Relaxed structures: FeCo4Ga3

In FeCo4Ga3, one Co atom in 16 (8-fold site) was replaced by Ni or Ir. All runs used one cell of 32 atoms, in which the atoms and the lattice relaxed.

FeCo4Ga3 (R-3m), spin-polarized, relaxed in r2SCAN:
{"group": "R-3m", "cell": {"a": 4.017, "c": 19.855}, "sites": [["Co", "6c", 0, 0, 0.1247], ["Co", "6c", 0, 0, 0.3742], ["Fe", "3a", 0, 0, 0], ["Ga", "3b", 0, 0, 0.5], ["Ga", "6c", 0, 0, 0.2517]]}

Ni substituting for Co (8-fold site) in FeCo4Ga3 (R-3m), 1 in 16, spin-polarized, relaxed in r2SCAN:
{"group": "R3m", "cell": {"a": 8.042, "c": 19.882}, "sites": [["Co", "3a", 0, 0, 0.1248], ["Co", "3a", 0, 0, 0.3739], ["Co", "3a", 0, 0, 0.8755], ["Co", "9b", 0.0001, 0.5001, 0.6259], ["Co", "9b", 0.0017, 0.5009, 0.3736], ["Co", "9b", 0.1667, 0.3334, 0.4578], ["Co", "9b", 0.1676, 0.3353, 0.2092], ["Fe", "3a", 0, 0, 0.0001], ["Fe", "9b", 0.0046, 0.5023, 0.0006], ["Ga", "3a", 0, 0, 0.251], ["Ga", "3a", 0, 0, 0.4992], ["Ga", "3a", 0, 0, 0.7486], ["Ga", "9b", 0.0014, 0.5007, 0.7485], ["Ga", "9b", 0.1667, 0.3334, 0.8333], ["Ga", "9b", 0.1672, 0.3344, 0.5848], ["Ni", "3a", 0, 0, 0.6255]]}

Ni substituting for Co (8-fold site) in FeCo4Ga3 (R-3m), 1 in 16, spin-polarized, relaxed in PBEsol:
{"group": "R3m", "cell": {"a": 7.994, "c": 19.704}, "sites": [["Co", "3a", 0, 0, 0.1263], ["Co", "3a", 0, 0, 0.3754], ["Co", "3a", 0, 0, 0.6246], ["Co", "9b", 0.0001, 0.5, 0.8743], ["Co", "9b", 0.0006, 0.5003, 0.6246], ["Co", "9b", 0.1667, 0.3334, 0.7086], ["Co", "9b", 0.167, 0.3339, 0.4591], ["Fe", "3a", 0, 0, 0.5], ["Fe", "9b", 0.1682, 0.3363, 0.8328], ["Ga", "3a", 0, 0, 0.0007], ["Ga", "3a", 0, 0, 0.2483], ["Ga", "3a", 0, 0, 0.752], ["Ga", "9b", 0.0007, 0.5004, 0.2479], ["Ga", "9b", 0.1668, 0.3336, 0.3333], ["Ga", "9b", 0.1669, 0.3338, 0.0854], ["Ni", "3a", 0, 0, 0.8746]]}

Ir substituting for Co (8-fold site) in FeCo4Ga3 (R-3m), 1 in 16, spin-polarized, relaxed in r2SCAN:
{"group": "R3m", "cell": {"a": 8.079, "c": 19.93}, "sites": [["Co", "3a", 0, 0, 0.1249], ["Co", "3a", 0, 0, 0.3748], ["Co", "3a", 0, 0, 0.8746], ["Co", "9b", 0.0002, 0.5001, 0.3738], ["Co", "9b", 0.0002, 0.5001, 0.8755], ["Co", "9b", 0.167, 0.3339, 0.4578], ["Co", "9b", 0.1671, 0.3342, 0.9595], ["Fe", "3a", 0, 0, 0.0004], ["Fe", "9b", 0.0091, 0.5046, 0.0013], ["Ga", "3a", 0, 0, 0.2514], ["Ga", "3a", 0, 0, 0.4974], ["Ga", "3a", 0, 0, 0.7507], ["Ga", "9b", 0.0018, 0.5009, 0.7487], ["Ga", "9b", 0.1675, 0.3349, 0.8332], ["Ga", "9b", 0.171, 0.342, 0.5839], ["Ir", "3a", 0, 0, 0.6244]]}

Ir substituting for Co (8-fold site) in FeCo4Ga3 (R-3m), 1 in 16, spin-polarized, relaxed in PBEsol:
{"group": "R3m", "cell": {"a": 8.03, "c": 19.76}, "sites": [["Co", "3a", 0, 0, 0.3745], ["Co", "3a", 0, 0, 0.6251], ["Co", "3a", 0, 0, 0.8747], ["Co", "9b", 0.0002, 0.5001, 0.3754], ["Co", "9b", 0.1667, 0.3334, 0.2075], ["Co", "9b", 0.1668, 0.3336, 0.9579], ["Co", "9b", 0.1671, 0.3342, 0.4593], ["Fe", "3a", 0, 0, 0.4999], ["Fe", "9b", 0.0089, 0.5044, 0.5013], ["Ga", "3a", 0, 0, 0.2509], ["Ga", "3a", 0, 0, 0.752], ["Ga", "3a", 0, 0, 0.9972], ["Ga", "9b", 0.0017, 0.5009, 0.2481], ["Ga", "9b", 0.1673, 0.3347, 0.3332], ["Ga", "9b", 0.1714, 0.3428, 0.0844], ["Ir", "3a", 0, 0, 0.1247]]}
